Relaxed structures: R-3m CuAlO2(01-12) on P42/mnm TiO2(100)

3 cells of CuAlO2(01-12) on 4 of TiO2(100), with [2-1-10] along [001]; the film is strained by +4.3% and +4.0% in the plane and −2.5% along its normal. The learned potential PET-MAD placed the film on the substrate, for up to three pairs of terminations. DFT then relaxed up to 6 Å on each side of the interface, with the rest of the substrate held and the rest of the film rigid, and the same atoms of each slab alone.

The interface (24 Al, 24 Cu, 112 O and 32 Ti atoms), relaxed in r2SCAN+rVV10:
192
Lattice="2.9574 0 0 0 18.3499 0 0 0 50.4" pbc="T T F"
O 2.956 1.715 7.188
O 2.956 6.302 7.188
O 2.956 10.89 7.188
O 2.956 15.477 7.188
Ti 1.475 2.211 8.163
Ti 1.475 6.798 8.163
Ti 1.475 11.386 8.163
Ti 1.475 15.973 8.163
O 0.003 3.413 8.945
O 0.003 8 8.945
O 0.003 12.588 8.945
O 0.003 17.175 8.945
O 1.48 1.005 9.531
O 1.48 5.592 9.531
O 1.48 10.18 9.531
O 1.48 14.767 9.531
Ti 2.948 4.555 10.405
Ti 2.948 9.142 10.405
Ti 2.948 13.73 10.405
Ti 2.948 18.317 10.405
O 1.478 3.74 11.3
O 1.478 8.327 11.3
O 1.478 12.915 11.3
O 1.478 17.502 11.3
O 0.001 1.45 11.814
O 0.001 6.037 11.814
O 0.001 10.625 11.814
O 0.001 15.212 11.814
Ti 1.479 2.294 12.718
Ti 1.479 6.881 12.718
Ti 1.479 11.469 12.718
Ti 1.479 16.056 12.718
O 0 3.192 13.616
O 0 7.779 13.616
O 0 12.367 13.616
O 0 16.954 13.616
O 1.479 0.898 14.114
O 1.479 5.485 14.114
O 1.479 10.073 14.114
O 1.479 14.66 14.114
Ti 0 0 15.012
Ti 0 4.588 15.012
Ti 0 9.175 15.012
Ti 0 13.762 15.012
O 1.479 3.689 15.91
O 1.479 8.277 15.91
O 1.479 12.864 15.91
O 1.479 17.452 15.91
O 0 1.396 16.408
O 0 5.983 16.408
O 0 10.571 16.408
O 0 15.158 16.408
Ti 1.479 2.294 17.306
Ti 1.479 6.881 17.306
Ti 1.479 11.469 17.306
Ti 1.479 16.056 17.306
O 0 3.192 18.204
O 0 7.779 18.204
O 0 12.367 18.204
O 0 16.954 18.204
O 1.479 0.898 18.702
O 1.479 5.485 18.702
O 1.479 10.073 18.702
O 1.479 14.66 18.702
Ti 0 0 19.6
Ti 0 4.588 19.6
Ti 0 9.175 19.6
Ti 0 13.762 19.6
O 1.479 12.892 20.441
O 1.476 3.709 20.501
O 1.474 8.251 20.515
O 1.482 17.497 20.514
O 0.003 10.576 20.927
O 2.954 1.419 21.047
O 2.945 5.981 21.061
O 0.013 15.18 21.051
Ti 1.57 11.556 21.834
Ti 1.475 2.215 21.929
Ti 1.466 6.871 21.871
Ti 1.511 16.014 22.01
O 0.029 12.427 22.687
O 2.95 3.285 22.756
O 2.938 7.84 22.818
O 0.01 17.028 22.862
O 1.443 10.222 23.192
O 1.477 1.034 23.417
O 1.463 5.645 23.415
O 1.526 14.688 23.371
Ti 2.914 9.234 23.981
Ti 2.942 4.524 24.084
Ti 0.165 13.67 24.316
Ti 0.005 18.325 24.317
O 1.461 3.781 25.036
O 1.424 8.873 25.108
O 1.585 12.687 25.051
O 1.481 17.462 25.138
O 0.031 14.883 25.749
O 2.939 1.647 26.06
Cu 2.227 11.451 26.275
Al 1.454 2.76 26.627
Al 1.492 15.674 26.595
O 2.893 7.464 26.727
Cu 2.911 5.705 26.937
Al 1.412 8.541 26.925
Cu 2.939 0.099 27.073
O 2.927 3.893 27.223
O 2.816 9.94 27.193
O 2.952 16.618 27.358
O 1.469 14.771 28.389
O 1.446 2.374 28.571
O 1.383 8.55 28.781
Cu 1.446 12.898 28.927
Al 2.92 3.566 29.043
Al 2.938 15.888 29.043
Cu 1.449 0.586 29.13
Al 2.874 9.784 29.053
Cu 1.406 6.686 29.186
O 1.433 4.801 29.496
O 1.411 11.034 29.465
O 1.449 17.094 29.555
O 2.912 3.245 30.883
O 2.896 9.414 30.898
O 2.921 15.473 30.857
Cu 2.908 1.412 31.336
Al 1.43 4.47 31.336
Cu 2.908 7.528 31.336
Al 1.43 10.587 31.336
Cu 2.908 13.645 31.336
Al 1.43 16.703 31.336
O 2.91 5.666 31.823
O 2.91 11.783 31.823
O 2.91 17.899 31.823
O 1.429 3.985 33.149
O 1.429 10.102 33.149
O 1.429 16.218 33.149
Cu 1.429 2.122 33.635
Al 2.908 5.181 33.635
Cu 1.429 8.239 33.635
Al 2.908 11.297 33.635
Cu 1.429 14.355 33.635
Al 2.908 17.414 33.635
O 1.431 0.26 34.122
O 1.431 6.377 34.122
O 1.431 12.493 34.122
O 2.908 4.695 35.448
O 2.908 10.812 35.448
O 2.908 16.929 35.448
Cu 2.908 2.833 35.934
Al 1.43 5.891 35.934
Cu 2.908 8.949 35.934
Al 1.43 12.008 35.934
Cu 2.908 15.066 35.934
Al 1.43 18.124 35.934
O 2.91 0.97 36.421
O 2.91 7.087 36.421
O 2.91 13.204 36.421
O 1.429 5.406 37.747
O 1.429 11.523 37.747
O 1.429 17.639 37.747
Al 2.908 0.485 38.233
Cu 1.429 3.543 38.233
Al 2.908 6.601 38.233
Cu 1.429 9.66 38.233
Al 2.908 12.718 38.233
Cu 1.429 15.776 38.233
O 1.431 1.683 38.686
O 1.431 7.799 38.686
O 1.431 13.916 38.686
O 2.907 0.12 40.09
O 2.907 6.236 40.09
O 2.907 12.353 40.09
Al 1.428 1.317 40.528
Cu 2.909 4.392 40.483
Al 1.428 7.434 40.528
Cu 2.909 10.509 40.483
Al 1.428 13.55 40.528
Cu 2.909 16.625 40.483
O 2.908 2.536 40.883
O 2.908 8.653 40.883
O 2.908 14.769 40.883
O 1.427 1.035 42.441
O 1.427 7.151 42.441
O 1.427 13.268 42.441
Al 2.909 2.401 42.707
Al 2.909 8.517 42.707
Al 2.909 14.634 42.707
Cu 1.43 5.25 42.779
Cu 1.43 11.367 42.779
Cu 1.43 17.484 42.779
O 1.431 3.402 43.183
O 1.431 9.519 43.183
O 1.431 15.636 43.183

The strained slab of R-3m CuAlO2(01-12) alone (24 Al, 24 Cu and 48 O atoms), relaxed in r2SCAN+rVV10:
96
Lattice="2.9574 0 0 0 18.3499 0 0 0 30.24" pbc="T T F"
O 2.905 1.605 6.731
O 2.905 7.722 6.731
O 2.905 13.838 6.731
Al 1.426 2.602 7.209
Cu 2.905 5.877 7.15
Al 1.426 8.719 7.209
Cu 2.905 11.994 7.15
Al 1.426 14.835 7.209
Cu 2.905 18.11 7.15
O 2.905 3.971 7.468
O 2.905 10.088 7.468
O 2.905 16.204 7.468
O 1.426 2.466 9.023
O 1.426 8.583 9.023
O 1.427 14.699 9.023
Cu 1.427 0.611 9.434
Al 2.905 3.686 9.378
Cu 1.427 6.728 9.434
Al 2.905 9.803 9.378
Cu 1.427 12.844 9.434
Al 2.905 15.92 9.378
O 1.427 4.88 9.816
O 1.426 10.996 9.816
O 1.427 17.113 9.816
O 2.905 3.316 11.216
O 2.905 9.432 11.216
O 2.905 15.549 11.216
Cu 2.905 1.455 11.67
Al 1.427 4.513 11.67
Cu 2.905 7.571 11.67
Al 1.427 10.63 11.67
Cu 2.905 13.688 11.67
Al 1.427 16.746 11.67
O 2.907 5.709 12.157
O 2.907 11.825 12.157
O 2.907 17.942 12.157
O 1.426 4.028 13.483
O 1.426 10.144 13.483
O 1.426 16.261 13.483
Cu 1.426 2.165 13.969
Al 2.905 5.223 13.969
Cu 1.426 8.282 13.969
Al 2.905 11.34 13.969
Cu 1.426 14.398 13.969
Al 2.905 17.457 13.969
O 1.428 0.303 14.456
O 1.428 6.419 14.456
O 1.428 12.536 14.456
O 2.905 4.738 15.782
O 2.905 10.855 15.782
O 2.905 16.971 15.782
Cu 2.905 2.875 16.268
Al 1.427 5.934 16.268
Cu 2.905 8.992 16.268
Al 1.427 12.05 16.268
Cu 2.905 15.109 16.268
Al 1.427 18.167 16.268
O 2.907 1.013 16.755
O 2.907 7.13 16.755
O 2.907 13.246 16.755
O 1.426 5.449 18.081
O 1.426 11.565 18.081
O 1.426 17.682 18.081
Al 2.905 0.528 18.567
Cu 1.426 3.586 18.567
Al 2.905 6.644 18.567
Cu 1.426 9.703 18.567
Al 2.905 12.761 18.567
Cu 1.426 15.819 18.567
O 1.428 1.726 19.02
O 1.428 7.842 19.02
O 1.428 13.959 19.02
O 2.904 0.162 20.424
O 2.904 6.279 20.424
O 2.904 12.396 20.424
Cu 2.906 4.435 20.818
Cu 2.906 10.552 20.818
Cu 2.906 16.668 20.818
Al 1.425 1.36 20.862
Al 1.425 7.476 20.862
Al 1.425 13.593 20.862
O 2.905 2.579 21.217
O 2.905 8.695 21.217
O 2.905 14.812 21.217
O 1.425 1.077 22.776
O 1.425 7.194 22.776
O 1.425 13.311 22.776
Al 2.906 2.443 23.041
Al 2.906 8.56 23.041
Al 2.906 14.677 23.041
Cu 1.427 5.293 23.113
Cu 1.427 11.41 23.113
Cu 1.427 17.526 23.113
O 1.428 3.445 23.517
O 1.428 9.562 23.517
O 1.428 15.678 23.517
